Relaxed structures: CdCl2 on ZrNI

In the stack, the two sheets are strained by up to about 3% to share a cell.

The stack (Cd7Cl14I14N14Zr14), relaxed in r2SCAN+rVV10:
63
Lattice="9.9964 0 0 4.9982 8.6572 0 0 0 27.4446" pbc="T T F"
I 2.142 0.412 7.027
I 8.569 1.649 7.027
I 4.998 2.886 7.028
I 11.425 4.122 7.028
I 7.854 5.359 7.027
I 4.284 6.596 7.027
I 10.71 7.833 7.028
Zr 0 0 9.218
Zr 6.427 1.237 9.219
Zr 2.856 2.473 9.219
Zr 9.284 3.71 9.219
Zr 5.711 4.947 9.219
Zr 12.138 6.185 9.219
Zr 8.568 7.419 9.219
N 4.284 0.824 9.616
N 10.711 2.061 9.616
N 7.141 3.298 9.615
N 3.57 4.535 9.616
N 9.996 5.771 9.618
N 6.426 7.009 9.615
N 12.852 8.245 9.616
N 9.996 0 11.338
N 6.426 1.237 11.339
N 2.857 2.475 11.339
N 9.283 3.71 11.341
N 5.713 4.946 11.339
N 12.137 6.184 11.34
N 8.569 7.421 11.34
Zr 4.285 0.824 11.736
Zr 10.709 2.062 11.736
Zr 7.14 3.299 11.736
Zr 3.57 4.534 11.736
Zr 9.996 5.772 11.741
Zr 6.427 7.009 11.735
Zr 12.852 8.244 11.736
I 2.138 0.419 13.917
I 8.563 1.645 13.927
I 5 2.886 13.937
I 11.422 4.122 13.937
I 7.86 5.363 13.93
I 4.288 6.59 13.917
I 10.71 7.832 13.936
Cl 6.024 0.997 17.506
Cl 9.601 2.236 17.516
Cl 3.168 3.466 17.507
Cl 6.728 4.703 17.513
Cl 10.304 5.939 17.506
Cl 13.872 7.186 17.527
Cl 7.454 8.408 17.526
Cd 0.311 0.172 18.997
Cd 3.88 1.409 18.992
Cd 7.45 2.643 18.99
Cd 11.023 3.881 18.991
Cd 4.593 5.115 18.994
Cd 8.165 6.35 18.992
Cd 11.731 7.591 18.991
Cl 8.163 0.583 20.472
Cl 1.739 1.82 20.472
Cl 5.307 3.054 20.471
Cl 8.879 4.292 20.472
Cl 12.448 5.529 20.47
Cl 6.021 6.765 20.473
Cl 9.594 8.003 20.47
